Relaxed structures: P42/nmc ZrO2(001) on I4/mmm Na4OI2(001)

8 cells of ZrO2(001) on 5 of Na4OI2(001), with [1-10] along [2-10]; the film is strained by +1.2% and +1.2% in the plane and −0.3% along its normal. The learned potential PET-MAD placed the film on the substrate, for up to three pairs of terminations. DFT then relaxed up to 6 Å on each side of the interface, with the rest of the substrate held and the rest of the film rigid, and the same atoms of each slab alone.

The interface (30 I, 60 Na, 127 O and 56 Zr atoms), relaxed in r2SCAN+rVV10:
273
Lattice="4.6013 9.2026 0 -9.2026 4.6013 0 0 0 53.76" pbc="T T F"
I -2.303 2.3 6.579
I -6.904 6.901 6.579
I -2.303 6.901 6.579
I 2.298 6.901 6.579
I -2.303 11.502 6.579
Na -9.201 4.6 6.776
Na -4.6 4.6 6.776
Na 0.001 4.6 6.776
Na -4.6 9.201 6.776
Na 0.001 9.201 6.776
Na -0.006 2.302 9.006
O -9.199 4.604 9.01
Na -6.895 4.606 9.002
O -4.597 4.604 9.01
Na -2.294 4.606 9.002
O 0.004 4.604 9.01
Na -4.607 6.904 9.006
Na -0.006 6.904 9.006
Na -6.895 9.208 9.002
O -4.597 9.205 9.01
Na -2.294 9.208 9.002
O 0.004 9.205 9.01
Na 2.307 9.208 9.002
Na -4.607 11.505 9.006
Na -0.006 11.505 9.006
Na 0 0 11.256
Na -4.601 4.601 11.256
Na 0 4.601 11.256
Na -4.601 9.203 11.256
Na 0 9.203 11.256
I -2.301 2.301 11.403
I -6.902 6.902 11.403
I -2.301 6.902 11.403
I 2.301 6.902 11.403
I -2.301 11.503 11.403
I 0 0 14.473
I -4.601 4.601 14.473
I 0 4.601 14.473
I -4.601 9.203 14.473
I 0 9.203 14.473
Na -2.301 2.301 14.62
Na -6.902 6.902 14.62
Na -2.301 6.902 14.62
Na 2.301 6.902 14.62
Na -2.301 11.503 14.62
Na -4.601 2.301 16.876
O -2.301 2.301 16.876
Na 0 2.301 16.876
Na -6.902 4.601 16.876
Na -2.301 4.601 16.876
Na 2.301 4.601 16.876
O -6.902 6.902 16.876
Na -4.601 6.902 16.876
O -2.301 6.902 16.876
Na 0 6.902 16.876
O 2.301 6.902 16.876
Na -2.301 9.203 16.876
Na 2.301 9.203 16.876
Na -4.601 11.503 16.876
O -2.301 11.503 16.876
Na -2.301 2.301 19.132
Na -6.902 6.902 19.132
Na -2.301 6.902 19.132
Na 2.301 6.902 19.132
Na -2.301 11.503 19.132
I 0 0 19.28
I -4.601 4.601 19.28
I 0 4.601 19.28
I -4.601 9.203 19.28
I 0 9.203 19.28
I -2.301 2.301 22.349
I -6.902 6.902 22.349
I -2.301 6.902 22.349
I 2.301 6.902 22.349
I -2.301 11.503 22.349
Na 0 0 22.497
Na -4.601 4.601 22.497
Na 0 4.601 22.497
Na -4.601 9.203 22.497
Na 0 9.203 22.497
Na -6.885 4.604 24.743
Na 2.288 4.6 24.74
Na -0.007 6.917 24.733
Na -2.306 9.181 24.74
Na 2.304 9.225 24.744
Na -4.597 11.505 24.739
Na 0.006 11.488 24.731
Na 0.025 2.325 24.768
O -9.196 4.608 24.751
O -4.585 4.574 24.775
Na -2.299 4.603 24.792
O -0.011 4.631 24.773
Na -4.623 6.882 24.778
O -4.611 9.201 24.756
O 0.002 9.2 24.75
Na -9.139 4.661 27.002
I -6.905 6.914 26.99
I 2.232 7.08 27.045
Na -4.674 9.171 27.017
Na -0.014 9.198 27.05
I -2.226 11.35 26.991
Na -4.579 4.47 27.093
Na -0.006 4.729 27.082
I -2.222 2.356 27.287
I -2.367 6.827 27.264
O -4.153 3.871 29.621
O -0.382 5.278 29.611
O 0.378 1.798 29.673
O -4.976 7.289 29.683
O -1.634 8.937 29.691
O 1.681 9.374 29.707
O -5.939 10.504 29.681
O -3.263 12.328 29.699
Zr -1.152 7.129 30.449
Zr -3.389 1.978 30.459
Zr 2.453 7.6 30.475
Zr -2.425 10.669 30.501
Zr -0.054 3.589 30.6
Zr -4.514 5.519 30.639
Zr -8.217 4.822 30.692
Zr -5.572 8.851 30.728
O -1.851 2.94 31.361
O -2.745 6.292 31.387
O 0.687 7.317 31.431
O -0.637 11.079 31.371
O 1.779 3.866 31.523
O -6.386 5.25 31.483
O 3.851 8.632 31.526
O -3.849 9.657 31.586
O 0.527 1.592 32.34
O -4.08 4.152 32.325
O -0.48 4.901 32.297
O 2.956 6.176 32.253
O -5.078 7.363 32.332
O -1.526 8.345 32.251
O 1.604 9.948 32.299
O -2.879 11.983 32.274
Zr -5.655 3.172 33.206
Zr -2.223 4.309 33.206
Zr 1.264 5.442 33.21
Zr -6.81 6.611 33.246
Zr -3.25 7.78 33.19
Zr 0.138 8.903 33.247
Zr -1.143 0.828 33.252
Zr -4.489 11.172 33.282
O -1.677 2.607 34.204
O 1.798 3.753 34.226
O -6.317 4.86 34.21
O -2.791 6.055 34.2
O 0.718 7.186 34.205
O 4.075 8.33 34.22
O -3.927 9.441 34.243
O -0.539 10.636 34.185
O 0.633 1.423 34.849
O -3.977 3.705 34.823
O -0.5 4.887 34.833
O 2.998 6.021 34.823
O -1.613 8.327 34.812
O 1.805 9.472 34.815
O -2.846 11.747 34.83
O -5.181 7.128 34.852
Zr -3.373 1.993 35.828
Zr 0.078 3.143 35.828
Zr -7.974 4.293 35.828
Zr -4.523 5.444 35.828
Zr -1.072 6.594 35.828
Zr 2.379 7.744 35.828
Zr -5.673 8.895 35.828
Zr -2.222 10.045 35.828
O -1.647 2.566 36.856
O 1.804 3.716 36.856
O -6.248 4.866 36.856
O -2.797 6.017 36.856
O 0.654 7.167 36.856
O 4.105 8.317 36.856
O -3.947 9.468 36.856
O -0.496 10.618 36.856
O 0.655 1.416 37.395
O -3.946 3.716 37.395
O -0.495 4.867 37.395
O 2.956 6.017 37.395
O -5.096 7.167 37.395
O -1.645 8.318 37.395
O 1.806 9.468 37.395
O -2.796 11.769 37.395
Zr -1.071 0.84 38.422
Zr -5.673 3.141 38.422
Zr -2.222 4.291 38.422
Zr 1.229 5.442 38.422
Zr -6.823 6.592 38.422
Zr -3.372 7.742 38.422
Zr 0.079 8.893 38.422
Zr -4.522 11.193 38.422
O -1.647 2.566 39.451
O 1.804 3.716 39.451
O -6.248 4.867 39.451
O -2.798 6.017 39.451
O 0.653 7.167 39.451
O 4.104 8.318 39.451
O -3.948 9.468 39.451
O -0.497 10.618 39.451
O 0.652 1.415 39.989
O -3.95 3.715 39.989
O -0.499 4.866 39.989
O 2.952 6.016 39.989
O -5.1 7.166 39.989
O -1.649 8.316 39.989
O 1.802 9.467 39.989
O -2.799 11.768 39.989
Zr -3.373 1.993 41.015
Zr 0.078 3.143 41.015
Zr -7.974 4.293 41.015
Zr -4.523 5.444 41.015
Zr -1.072 6.594 41.015
Zr 2.379 7.744 41.015
Zr -5.673 8.895 41.015
Zr -2.222 10.045 41.015
O -1.646 2.563 42.007
O 1.805 3.714 42.007
O -6.247 4.864 42.007
O -2.796 6.014 42.007
O 0.655 7.165 42.007
O 4.106 8.315 42.007
O -3.946 9.466 42.007
O -0.495 10.616 42.007
O 0.657 1.413 42.635
O -3.945 3.714 42.635
O -0.494 4.864 42.635
O 2.957 6.015 42.635
O -5.095 7.165 42.635
O -1.644 8.315 42.635
O 1.807 9.466 42.635
O -2.794 11.766 42.635
Zr -1.073 0.84 43.624
Zr -5.674 3.141 43.624
Zr -2.223 4.291 43.624
Zr 1.228 5.442 43.624
Zr -6.824 6.592 43.624
Zr -3.373 7.742 43.624
Zr 0.078 8.893 43.624
Zr -4.524 11.193 43.624
O -1.627 2.572 44.577
O 1.824 3.723 44.577
O -6.229 4.873 44.577
O -2.777 6.023 44.577
O 0.673 7.174 44.577
O 4.124 8.324 44.577
O -3.928 9.474 44.577
O -0.477 10.625 44.577
O 0.682 1.424 45.336
O -3.919 3.724 45.336
O -0.468 4.875 45.336
O 2.983 6.025 45.336
O -5.069 7.175 45.336
O -1.618 8.325 45.336
O 1.833 9.476 45.336
O -2.768 11.777 45.336
Zr -3.345 2 46.25
Zr 0.106 3.15 46.25
Zr -7.947 4.3 46.25
Zr -4.496 5.45 46.25
Zr -1.045 6.601 46.25
Zr 2.406 7.751 46.25
Zr -5.646 8.901 46.25
Zr -2.195 10.052 46.25
O -1.621 2.579 47.179
O 1.83 3.729 47.179
O -6.223 4.879 47.179
O -2.772 6.029 47.179
O 0.679 7.18 47.179
O 4.13 8.33 47.179
O -3.922 9.48 47.179
O -0.471 10.631 47.179

The strained slab of P42/nmc ZrO2(001) alone (112 O and 56 Zr atoms), relaxed in r2SCAN+rVV10:
168
Lattice="4.6013 9.2026 0 -9.2026 4.6013 0 0 0 30.72" pbc="T T F"
O -3.736 3.105 6.598
O -0.466 4.786 6.612
O -8.511 5.937 6.611
O -4.886 6.557 6.598
O -1.612 8.24 6.61
O 2.01 8.856 6.598
O -6.039 10.007 6.598
O -2.766 11.687 6.611
Zr 0.095 3.11 7.526
Zr -7.957 4.26 7.527
Zr -4.297 4.789 7.498
Zr -1.056 6.562 7.526
Zr 2.602 7.089 7.498
Zr -5.45 8.239 7.498
Zr -2.206 10.012 7.527
Zr 1.451 10.54 7.498
O -1.512 2.187 8.401
O -6.118 4.49 8.402
O -2.664 5.647 8.408
O 0.781 6.79 8.404
O -7.271 7.944 8.407
O -3.815 9.095 8.404
O -0.37 10.249 8.409
O -4.967 12.549 8.406
O -3.88 3.538 9.252
O -0.361 4.472 9.257
O -8.41 5.625 9.257
O -5.033 6.989 9.252
O -1.511 7.93 9.255
O 1.867 9.289 9.252
O -6.183 10.441 9.252
O -2.664 11.381 9.255
Zr -1.046 0.817 10.182
Zr -5.666 3.113 10.183
Zr -2.198 4.27 10.189
Zr 1.235 5.413 10.184
Zr -6.816 6.566 10.188
Zr -3.347 7.721 10.184
Zr 0.085 8.867 10.189
Zr -4.499 11.172 10.187
O -1.636 2.513 11.165
O 1.818 3.67 11.168
O -6.232 4.817 11.165
O -2.786 5.97 11.167
O 0.666 7.117 11.165
O 4.113 8.27 11.167
O -3.937 9.417 11.165
O -0.484 10.573 11.168
O 0.66 1.393 11.777
O -3.936 3.684 11.786
O -0.497 4.842 11.778
O 2.961 5.983 11.786
O -5.095 7.132 11.786
O -1.641 8.296 11.777
O 1.804 9.431 11.786
O -2.798 11.745 11.777
Zr -3.357 1.965 12.781
Zr 0.094 3.116 12.781
Zr -7.959 4.266 12.781
Zr -4.508 5.417 12.781
Zr -1.057 6.567 12.781
Zr 2.394 7.717 12.781
Zr -5.658 8.867 12.781
Zr -2.207 10.018 12.781
O -1.631 2.538 13.808
O 1.82 3.689 13.808
O -6.233 4.839 13.808
O -2.781 5.989 13.808
O 0.67 7.14 13.808
O 4.121 8.29 13.808
O -3.932 9.441 13.808
O -0.481 10.591 13.808
O 0.671 1.389 14.347
O -3.93 3.689 14.347
O -0.479 4.84 14.347
O 2.972 5.99 14.347
O -5.081 7.14 14.347
O -1.63 8.291 14.347
O 1.821 9.441 14.347
O -2.78 11.742 14.347
Zr -1.056 0.813 15.375
Zr -5.657 3.114 15.375
Zr -2.206 4.264 15.375
Zr 1.245 5.415 15.375
Zr -6.808 6.565 15.375
Zr -3.357 7.715 15.375
Zr 0.094 8.866 15.375
Zr -4.507 11.166 15.375
O -1.632 2.539 16.403
O 1.819 3.689 16.403
O -6.233 4.839 16.403
O -2.782 5.99 16.403
O 0.669 7.14 16.403
O 4.12 8.29 16.403
O -3.933 9.441 16.403
O -0.481 10.591 16.403
O 0.667 1.388 16.941
O -3.934 3.688 16.941
O -0.483 4.839 16.941
O 2.968 5.989 16.941
O -5.085 7.139 16.941
O -1.634 8.289 16.941
O 1.817 9.44 16.941
O -2.784 11.74 16.941
Zr -3.357 1.965 17.968
Zr 0.094 3.116 17.968
Zr -7.959 4.266 17.968
Zr -4.508 5.417 17.968
Zr -1.057 6.567 17.968
Zr 2.394 7.717 17.968
Zr -5.658 8.867 17.968
Zr -2.207 10.018 17.968
O -1.63 2.536 18.96
O 1.821 3.687 18.96
O -6.232 4.837 18.96
O -2.781 5.987 18.96
O 0.67 7.138 18.96
O 4.121 8.288 18.96
O -3.931 9.438 18.96
O -0.48 10.589 18.96
O 0.672 1.386 19.587
O -3.929 3.687 19.587
O -0.478 4.837 19.587
O 2.973 5.987 19.587
O -5.08 7.138 19.587
O -1.629 8.288 19.587
O 1.822 9.438 19.587
O -2.779 11.739 19.587
Zr -1.057 0.813 20.577
Zr -5.658 3.114 20.577
Zr -2.208 4.264 20.577
Zr 1.244 5.415 20.577
Zr -6.809 6.565 20.577
Zr -3.358 7.715 20.577
Zr 0.093 8.866 20.577
Zr -4.508 11.166 20.577
O -1.612 2.545 21.529
O 1.839 3.696 21.529
O -6.213 4.846 21.529
O -2.762 5.996 21.529
O 0.689 7.146 21.529
O 4.14 8.297 21.529
O -3.913 9.447 21.529
O -0.461 10.598 21.529
O 0.698 1.396 22.288
O -3.904 3.697 22.288
O -0.452 4.847 22.288
O 2.999 5.998 22.288
O -5.054 7.148 22.288
O -1.603 8.298 22.288
O 1.848 9.449 22.288
O -2.753 11.749 22.288
Zr -3.33 1.972 23.203
Zr 0.121 3.123 23.203
Zr -7.931 4.273 23.203
Zr -4.48 5.423 23.203
Zr -1.029 6.574 23.203
Zr 2.422 7.724 23.203
Zr -5.631 8.874 23.203
Zr -2.18 10.025 23.203
O -1.606 2.552 24.131
O 1.845 3.702 24.131
O -6.207 4.852 24.131
O -2.756 6.002 24.131
O 0.695 7.153 24.131
O 4.146 8.303 24.131
O -3.907 9.453 24.131
O -0.456 10.604 24.131
